Relaxed structures from a DFT study of Ti(cyclo[CCHCHCHCH])(CH3)2Cp adsorbed on Si-terminated TiSi(210) (axes b < c < a)

They can include metastable forms and reference structures, such as a clean host or a free molecule. Learned potentials proposed many of the starting structures, and made any amorphous part.

A slab (C12H15Si64Ti65), relaxed in rev-vdW-DF2 with the first 72 atoms held:
156
Lattice="13.9654 0 0 -0.3216 13.9617 0 0 0 27.5" pbc="T T F"
Si 6.966 1.031 6
Si 13.211 1.752 6
Si 3.394 4.522 6
Si 9.639 5.242 6
Si -0.178 8.012 6
Si 6.067 8.733 6
Si 10.216 11.503 6
Si 2.496 12.223 6
Ti 4.547 0.161 6.142
Ti 8.825 2.804 6.142
Ti 0.975 3.652 6.142
Ti 5.253 6.295 6.142
Ti 11.369 7.142 6.142
Ti 1.682 9.785 6.142
Ti 7.797 10.633 6.142
Ti 12.075 13.275 6.142
Ti 1.365 0.478 6.636
Ti 5.644 3.121 6.636
Ti 11.759 3.969 6.636
Ti 2.072 6.612 6.636
Ti 8.187 7.459 6.636
Ti 12.466 10.102 6.636
Ti 4.616 10.95 6.636
Ti 8.894 13.593 6.636
Si 10.945 1.531 6.778
Si 3.225 2.251 6.778
Si 7.373 5.021 6.778
Si 13.618 5.742 6.778
Si 3.802 8.511 6.778
Si 10.047 9.232 6.778
Si 0.23 12.002 6.778
Si 6.475 12.723 6.778
Si 1.505 2.589 8.426
Si 7.75 3.309 8.426
Si 11.899 6.079 8.426
Si 4.179 6.8 8.426
Si 8.327 9.57 8.426
Si 0.607 10.29 8.426
Si 4.755 13.06 8.426
Si 11.001 13.781 8.426
Ti 6.936 0.871 8.568
Ti 13.052 1.719 8.568
Ti 3.365 4.362 8.568
Ti 9.48 5.209 8.568
Ti 13.758 7.852 8.568
Ti 5.908 8.7 8.568
Ti 10.186 11.343 8.568
Ti 2.336 12.19 8.568
Ti 3.755 1.188 9.062
Ti 9.87 2.036 9.062
Ti 0.183 4.679 9.062
Ti 6.298 5.526 9.062
Ti 10.577 8.169 9.062
Ti 2.727 9.017 9.062
Ti 7.005 11.66 9.062
Ti 13.12 12.507 9.062
Si 1.336 0.318 9.204
Si 5.484 3.088 9.204
Si 11.73 3.809 9.204
Si 1.913 6.579 9.204
Si 8.158 7.299 9.204
Si 12.306 10.069 9.204
Si 4.586 10.79 9.204
Si 8.735 13.559 9.204
Si 13.582 0.656 10.852
Si 5.862 1.377 10.852
Si 10.01 4.146 10.852
Si 2.29 4.867 10.852
Si 6.438 7.637 10.852
Si 12.683 8.357 10.852
Si 2.866 11.127 10.852
Si 9.112 11.848 10.852
Ti 1.48 2.419 11.029
Ti 7.585 3.269 11.011
Ti 11.875 5.908 11.036
Ti 4.017 6.767 11.036
Ti 8.298 9.402 11.034
Ti 0.433 10.258 11.03
Ti 10.834 13.746 11.036
Ti 4.723 12.899 11.051
Ti 7.976 0.096 11.492
Ti 12.26 2.742 11.509
Ti 8.699 6.232 11.488
Ti 0.827 7.082 11.499
Ti 5.112 9.717 11.511
Ti 11.224 10.571 11.504
Ti 1.545 13.221 11.489
Si 9.817 1.902 11.6
Ti 4.422 3.596 11.558
Si 0.057 4.607 11.611
Si 10.453 8.099 11.618
Si 2.651 8.887 11.613
Si 6.874 11.585 11.626
Si 13.046 12.378 11.62
Si 3.615 1.133 11.695
Si 6.273 5.378 11.703
Ti 13.559 0.51 13.345
Ti 10.019 4.017 13.348
Ti 2.136 4.891 13.348
Ti 2.863 10.989 13.347
Ti 8.98 11.839 13.348
Ti 5.744 1.37 13.395
Si 8.223 2.176 13.386
Si 4.588 5.744 13.426
Ti 6.413 7.545 13.358
Ti 12.551 8.349 13.352
Si 0.376 2.997 13.455
Si 10.778 6.496 13.524
Si 1.04 9.179 13.516
Si 7.199 9.994 13.534
Si 11.428 12.655 13.527
Si 3.635 13.459 13.527
Ti 10.444 0.819 13.747
Ti 12.92 5.209 13.746
Ti 3.271 7.829 13.761
Ti 9.344 8.694 13.755
Ti 13.638 11.257 13.756
Ti 5.788 12.206 13.776
Ti 2.475 1.662 14.033
Ti 6.861 4.258 14.106
Si 8.505 6.261 14.106
Si 1.334 13.077 14.094
Si 12.082 2.716 14.19
Si 4.216 3.479 14.214
Si 0.794 6.916 14.171
Si 4.936 9.706 14.198
Si 11.189 10.38 14.186
Si 7.665 13.89 14.16
H 6.197 1.649 15.673
H 1.193 1.718 15.688
C 6.413 2.728 15.75
H 2.661 0.638 15.828
C 5.399 3.781 15.791
C 7.653 3.273 16.185
C 6.102 4.978 16.202
C 2.137 1.533 16.279
H 8.586 2.73 16.315
H 1.003 4.83 16.34
H 5.664 5.965 16.32
C 7.447 4.648 16.465
H 3.319 6.159 16.533
Ti 3.506 3.099 16.77
H 8.206 5.331 16.84
C 1.753 4.684 17.116
H 1.747 1.097 17.211
C 2.978 5.388 17.222
H 4.838 0.868 17.275
C 4.5 1.655 17.976
C 1.698 3.739 18.171
C 3.681 4.881 18.342
H 0.88 3.05 18.363
H 5.387 2.098 18.46
H 4.671 5.189 18.671
H 3.881 1.178 18.75
C 2.892 3.86 18.931
H 3.155 3.28 19.811

A slab (C12H15Si64Ti65), relaxed in rev-vdW-DF2 with the first 72 atoms held:
156
Lattice="13.9654 0 0 -0.3216 13.9617 0 0 0 27.5" pbc="T T F"
Si 6.966 1.031 6
Si 13.211 1.752 6
Si 3.394 4.522 6
Si 9.639 5.242 6
Si -0.178 8.012 6
Si 6.067 8.733 6
Si 10.216 11.503 6
Si 2.496 12.223 6
Ti 4.547 0.161 6.142
Ti 8.825 2.804 6.142
Ti 0.975 3.652 6.142
Ti 5.253 6.295 6.142
Ti 11.369 7.142 6.142
Ti 1.682 9.785 6.142
Ti 7.797 10.633 6.142
Ti 12.075 13.275 6.142
Ti 1.365 0.478 6.636
Ti 5.644 3.121 6.636
Ti 11.759 3.969 6.636
Ti 2.072 6.612 6.636
Ti 8.187 7.459 6.636
Ti 12.466 10.102 6.636
Ti 4.616 10.95 6.636
Ti 8.894 13.593 6.636
Si 10.945 1.531 6.778
Si 3.225 2.251 6.778
Si 7.373 5.021 6.778
Si 13.618 5.742 6.778
Si 3.802 8.511 6.778
Si 10.047 9.232 6.778
Si 0.23 12.002 6.778
Si 6.475 12.723 6.778
Si 1.505 2.589 8.426
Si 7.75 3.309 8.426
Si 11.899 6.079 8.426
Si 4.179 6.8 8.426
Si 8.327 9.57 8.426
Si 0.607 10.29 8.426
Si 4.755 13.06 8.426
Si 11.001 13.781 8.426
Ti 6.936 0.871 8.568
Ti 13.052 1.719 8.568
Ti 3.365 4.362 8.568
Ti 9.48 5.209 8.568
Ti 13.758 7.852 8.568
Ti 5.908 8.7 8.568
Ti 10.186 11.343 8.568
Ti 2.336 12.19 8.568
Ti 3.755 1.188 9.062
Ti 9.87 2.036 9.062
Ti 0.183 4.679 9.062
Ti 6.298 5.526 9.062
Ti 10.577 8.169 9.062
Ti 2.727 9.017 9.062
Ti 7.005 11.66 9.062
Ti 13.12 12.507 9.062
Si 1.336 0.318 9.204
Si 5.484 3.088 9.204
Si 11.73 3.809 9.204
Si 1.913 6.579 9.204
Si 8.158 7.299 9.204
Si 12.306 10.069 9.204
Si 4.586 10.79 9.204
Si 8.735 13.559 9.204
Si 13.582 0.656 10.852
Si 5.862 1.377 10.852
Si 10.01 4.146 10.852
Si 2.29 4.867 10.852
Si 6.438 7.637 10.852
Si 12.683 8.357 10.852
Si 2.866 11.127 10.852
Si 9.112 11.848 10.852
Ti 1.479 2.422 11.034
Ti 7.58 3.278 11.038
Ti 4.012 6.77 11.042
Ti 8.305 9.398 11.014
Ti 0.446 10.251 11.02
Ti 4.727 12.891 11.033
Ti 11.86 5.916 11.051
Ti 10.838 13.737 11.054
Ti 7.978 0.1 11.51
Ti 12.259 2.741 11.511
Ti 4.407 3.594 11.505
Ti 8.692 6.245 11.5
Ti 0.83 7.081 11.512
Ti 5.103 9.726 11.491
Ti 1.551 13.217 11.492
Si 3.635 1.122 11.617
Si 9.801 1.906 11.624
Si 0.056 4.607 11.627
Si 6.228 5.4 11.622
Si 2.662 8.887 11.617
Ti 11.229 10.577 11.558
Si 6.879 11.594 11.597
Si 10.441 8.12 11.712
Si 13.075 12.362 11.693
Ti 12.643 8.248 13.329
Ti 2.879 11.012 13.334
Ti 13.558 0.553 13.352
Ti 5.747 1.371 13.353
Ti 10.004 4.025 13.354
Ti 2.172 4.85 13.353
Ti 6.415 7.492 13.352
Si 7.145 9.958 13.363
Ti 8.953 11.815 13.366
Si 8.198 2.191 13.532
Si 0.38 3.007 13.531
Si 4.615 5.68 13.528
Si 10.78 6.491 13.538
Si 1.069 9.159 13.464
Si 11.445 12.673 13.55
Si 3.648 13.49 13.524
Ti 5.776 12.188 13.732
Ti 10.436 0.826 13.762
Ti 2.548 1.75 13.752
Ti 6.856 4.304 13.759
Ti 12.933 5.218 13.777
Ti 3.31 7.803 13.759
Ti -0.192 11.318 13.997
Si 8.5 6.161 14.135
Ti 9.312 8.758 14.091
Si 1.383 13.304 14.115
Si 12.076 2.725 14.194
Si 4.403 3.411 14.19
Si 0.848 6.891 14.2
Si 4.931 9.714 14.174
Si 11.456 10.342 14.184
Si 7.634 13.869 14.179
H 1.086 10.765 15.538
H 8.73 11.469 15.607
C 9.02 10.405 15.699
C 10.389 9.919 15.77
C 8.145 9.368 16.137
C 10.285 8.531 16.19
H 7.067 9.441 16.247
H 11.114 7.839 16.301
C 0.34 11.217 16.261
H 10.202 13.128 16.339
C 8.934 8.232 16.45
Ti 12.225 10.879 16.741
H 0.838 12.098 16.679
H 12.757 13.887 16.692
H 8.557 7.289 16.838
H 0.337 10.434 17.059
C 10.866 12.786 17.134
H 13.055 8.412 17.217
C 12.208 13.188 17.321
C 12.665 9.15 17.946
C 10.546 11.826 18.131
H 9.596 11.308 18.24
H 11.765 8.739 18.427
C 12.722 12.475 18.434
H 13.431 9.299 18.723
H -0.228 12.536 18.818
C 11.693 11.638 18.939
H 11.775 10.966 19.788

A slab (C12H15Si64Ti65), relaxed in rev-vdW-DF2 with the first 72 atoms held:
156
Lattice="13.9654 0 0 -0.3216 13.9617 0 0 0 27.5" pbc="T T F"
Si 6.966 1.031 6
Si 13.211 1.752 6
Si 3.394 4.522 6
Si 9.639 5.242 6
Si -0.178 8.012 6
Si 6.067 8.733 6
Si 10.216 11.503 6
Si 2.496 12.223 6
Ti 4.547 0.161 6.142
Ti 8.825 2.804 6.142
Ti 0.975 3.652 6.142
Ti 5.253 6.295 6.142
Ti 11.369 7.142 6.142
Ti 1.682 9.785 6.142
Ti 7.797 10.633 6.142
Ti 12.075 13.275 6.142
Ti 1.365 0.478 6.636
Ti 5.644 3.121 6.636
Ti 11.759 3.969 6.636
Ti 2.072 6.612 6.636
Ti 8.187 7.459 6.636
Ti 12.466 10.102 6.636
Ti 4.616 10.95 6.636
Ti 8.894 13.593 6.636
Si 10.945 1.531 6.778
Si 3.225 2.251 6.778
Si 7.373 5.021 6.778
Si 13.618 5.742 6.778
Si 3.802 8.511 6.778
Si 10.047 9.232 6.778
Si 0.23 12.002 6.778
Si 6.475 12.723 6.778
Si 1.505 2.589 8.426
Si 7.75 3.309 8.426
Si 11.899 6.079 8.426
Si 4.179 6.8 8.426
Si 8.327 9.57 8.426
Si 0.607 10.29 8.426
Si 4.755 13.06 8.426
Si 11.001 13.781 8.426
Ti 6.936 0.871 8.568
Ti 13.052 1.719 8.568
Ti 3.365 4.362 8.568
Ti 9.48 5.209 8.568
Ti 13.758 7.852 8.568
Ti 5.908 8.7 8.568
Ti 10.186 11.343 8.568
Ti 2.336 12.19 8.568
Ti 3.755 1.188 9.062
Ti 9.87 2.036 9.062
Ti 0.183 4.679 9.062
Ti 6.298 5.526 9.062
Ti 10.577 8.169 9.062
Ti 2.727 9.017 9.062
Ti 7.005 11.66 9.062
Ti 13.12 12.507 9.062
Si 1.336 0.318 9.204
Si 5.484 3.088 9.204
Si 11.73 3.809 9.204
Si 1.913 6.579 9.204
Si 8.158 7.299 9.204
Si 12.306 10.069 9.204
Si 4.586 10.79 9.204
Si 8.735 13.559 9.204
Si 13.582 0.656 10.852
Si 5.862 1.377 10.852
Si 10.01 4.146 10.852
Si 2.29 4.867 10.852
Si 6.438 7.637 10.852
Si 12.683 8.357 10.852
Si 2.866 11.127 10.852
Si 9.112 11.848 10.852
Ti 1.482 2.419 11.026
Ti 7.583 3.271 11.011
Ti 11.87 5.911 11.034
Ti 4.016 6.767 11.039
Ti 8.299 9.401 11.035
Ti 0.434 10.259 11.033
Ti 10.835 13.744 11.035
Ti 4.724 12.898 11.053
Ti 7.977 0.094 11.489
Ti 12.257 2.744 11.501
Ti 8.696 6.232 11.491
Ti 0.83 7.085 11.504
Ti 5.113 9.718 11.511
Ti 11.225 10.571 11.505
Ti 1.544 13.216 11.499
Si 9.819 1.9 11.595
Ti 4.423 3.591 11.561
Si 0.051 4.617 11.604
Si 10.452 8.1 11.619
Si 2.654 8.889 11.622
Si 6.876 11.584 11.625
Si 13.048 12.377 11.621
Si 3.615 1.125 11.69
Si 6.267 5.38 11.7
Ti 13.559 0.512 13.342
Ti 10.018 4.019 13.346
Ti 8.986 11.835 13.347
Ti 5.747 1.367 13.399
Si 8.228 2.177 13.37
Si 0.359 3.01 13.415
Ti 2.134 4.888 13.35
Si 4.585 5.736 13.436
Ti 6.411 7.544 13.359
Ti 12.553 8.349 13.352
Ti 2.865 10.997 13.35
Si 10.778 6.496 13.522
Si 1.041 9.18 13.521
Si 7.2 9.993 13.533
Si 11.432 12.657 13.527
Si 3.63 13.472 13.557
Ti 10.444 0.819 13.743
Ti 12.921 5.211 13.752
Ti 3.273 7.826 13.775
Ti 9.348 8.699 13.758
Ti 13.655 11.274 13.762
Ti 5.788 12.209 13.772
Ti 2.456 1.684 13.989
Ti 6.851 4.269 14.092
Si 8.504 6.263 14.112
Si 1.35 13.11 14.142
Si 12.079 2.719 14.181
Si 4.206 3.451 14.216
Si 0.794 6.914 14.184
Si 4.936 9.71 14.197
Si 11.198 10.383 14.186
Si 7.673 13.885 14.155
H 0.992 1.776 15.371
H 6.325 1.607 15.582
C 6.475 2.697 15.68
C 5.397 3.679 15.76
C 7.679 3.304 16.142
C 1.757 1.757 16.211
C 6.018 4.903 16.217
H 8.644 2.818 16.265
H 2.345 5.095 16.307
H 5.508 5.852 16.363
C 7.38 4.655 16.467
H 1.488 0.856 16.772
H 1.414 2.639 16.813
Ti 3.58 2.756 16.757
H 8.095 5.375 16.861
C 2.763 4.678 17.243
H 5.713 0.604 17.408
H 3.554 5.357 17.598
C 4.983 1.207 17.942
H 2.862 13.86 17.899
H 1.963 4.664 18
C 3.65 0.828 18.213
C 5.196 2.5 18.499
H 6.119 3.071 18.455
C 3.032 1.884 18.93
C 3.99 2.912 19.114
H 1.995 1.912 19.258
H 3.825 3.854 19.626

A slab (C12H15Si64Ti65), relaxed in rev-vdW-DF2 with the first 72 atoms held:
156
Lattice="13.9654 0 0 -0.3216 13.9617 0 0 0 27.5" pbc="T T F"
Si 6.966 1.031 6
Si 13.211 1.752 6
Si 3.394 4.522 6
Si 9.639 5.242 6
Si -0.178 8.012 6
Si 6.067 8.733 6
Si 10.216 11.503 6
Si 2.496 12.223 6
Ti 4.547 0.161 6.142
Ti 8.825 2.804 6.142
Ti 0.975 3.652 6.142
Ti 5.253 6.295 6.142
Ti 11.369 7.142 6.142
Ti 1.682 9.785 6.142
Ti 7.797 10.633 6.142
Ti 12.075 13.275 6.142
Ti 1.365 0.478 6.636
Ti 5.644 3.121 6.636
Ti 11.759 3.969 6.636
Ti 2.072 6.612 6.636
Ti 8.187 7.459 6.636
Ti 12.466 10.102 6.636
Ti 4.616 10.95 6.636
Ti 8.894 13.593 6.636
Si 10.945 1.531 6.778
Si 3.225 2.251 6.778
Si 7.373 5.021 6.778
Si 13.618 5.742 6.778
Si 3.802 8.511 6.778
Si 10.047 9.232 6.778
Si 0.23 12.002 6.778
Si 6.475 12.723 6.778
Si 1.505 2.589 8.426
Si 7.75 3.309 8.426
Si 11.899 6.079 8.426
Si 4.179 6.8 8.426
Si 8.327 9.57 8.426
Si 0.607 10.29 8.426
Si 4.755 13.06 8.426
Si 11.001 13.781 8.426
Ti 6.936 0.871 8.568
Ti 13.052 1.719 8.568
Ti 3.365 4.362 8.568
Ti 9.48 5.209 8.568
Ti 13.758 7.852 8.568
Ti 5.908 8.7 8.568
Ti 10.186 11.343 8.568
Ti 2.336 12.19 8.568
Ti 3.755 1.188 9.062
Ti 9.87 2.036 9.062
Ti 0.183 4.679 9.062
Ti 6.298 5.526 9.062
Ti 10.577 8.169 9.062
Ti 2.727 9.017 9.062
Ti 7.005 11.66 9.062
Ti 13.12 12.507 9.062
Si 1.336 0.318 9.204
Si 5.484 3.088 9.204
Si 11.73 3.809 9.204
Si 1.913 6.579 9.204
Si 8.158 7.299 9.204
Si 12.306 10.069 9.204
Si 4.586 10.79 9.204
Si 8.735 13.559 9.204
Si 13.582 0.656 10.852
Si 5.862 1.377 10.852
Si 10.01 4.146 10.852
Si 2.29 4.867 10.852
Si 6.438 7.637 10.852
Si 12.683 8.357 10.852
Si 2.866 11.127 10.852
Si 9.112 11.848 10.852
Ti 1.481 2.419 11.035
Ti 7.58 3.279 11.036
Ti 11.874 5.907 11.034
Ti 4.004 6.777 11.043
Ti 8.307 9.4 11.022
Ti 0.441 10.251 11.022
Ti 4.733 12.888 11.034
Ti 10.832 13.736 11.062
Ti 7.974 0.111 11.491
Ti 12.262 2.743 11.495
Ti 4.403 3.593 11.507
Ti 8.681 6.226 11.496
Ti 0.831 7.087 11.508
Ti 5.108 9.728 11.504
Ti 11.229 10.578 11.532
Ti 1.557 13.218 11.494
Si 3.635 1.121 11.617
Si 9.805 1.903 11.633
Si 0.061 4.609 11.622
Si 6.221 5.399 11.622
Si 10.45 8.092 11.641
Si 2.652 8.897 11.63
Si 6.884 11.591 11.622
Si 13.082 12.362 11.678
Ti 5.735 1.387 13.344
Ti 9.992 4.017 13.35
Ti 6.423 7.491 13.35
Ti 12.577 8.268 13.341
Ti 2.876 11.014 13.349
Ti 13.568 0.543 13.353
Ti 2.162 4.861 13.353
Si 7.162 9.949 13.43
Ti 8.965 11.805 13.447
Si 8.195 2.206 13.517
Si 0.385 3.007 13.521
Si 4.607 5.686 13.529
Si 10.766 6.462 13.513
Si 1.028 9.197 13.498
Si 11.435 12.659 13.486
Si 3.655 13.484 13.511
Ti 10.441 0.812 13.804
Ti 2.54 1.735 13.755
Ti 6.839 4.301 13.76
Ti 12.931 5.219 13.765
Ti 3.285 7.809 13.769
Ti 9.315 8.647 13.832
Ti 5.781 12.176 13.774
Ti 13.682 11.362 14.024
Si 12.076 2.748 14.132
Si 1.4 13.25 14.135
Si 7.59 13.918 14.133
Si 4.382 3.416 14.192
Si 8.487 6.165 14.155
Si 0.822 6.91 14.187
Si 4.93 9.694 14.19
Si 11.338 10.293 14.2
C 9.847 10.406 15.389
H 9.082 12.539 15.599
H 10.676 1.173 15.939
H 0.299 10.535 15.902
C 9.056 11.49 15.926
C 9.297 9.213 16.004
H 9.835 8.253 16.065
H 13.353 0.784 16.227
C -0.245 11.458 16.248
Ti 11.464 12.075 16.314
C 11.164 0.42 16.58
H 0.501 12.182 16.587
C 12.565 0.319 16.818
C 8.076 10.96 16.813
C 8.229 9.582 16.861
H 13.213 11.064 17.149
H 11.659 9.507 17.292
H 7.32 11.548 17.333
H 7.638 8.884 17.453
C 10.169 13.665 17.607
H 9.093 13.582 17.725
C 11.361 10.434 17.807
C 12.425 13.495 17.979
H 10.328 10.329 18.166
H 13.38 13.215 18.415
C 11.146 13.113 18.465
H 12.02 10.569 18.679
H 10.948 12.514 19.347
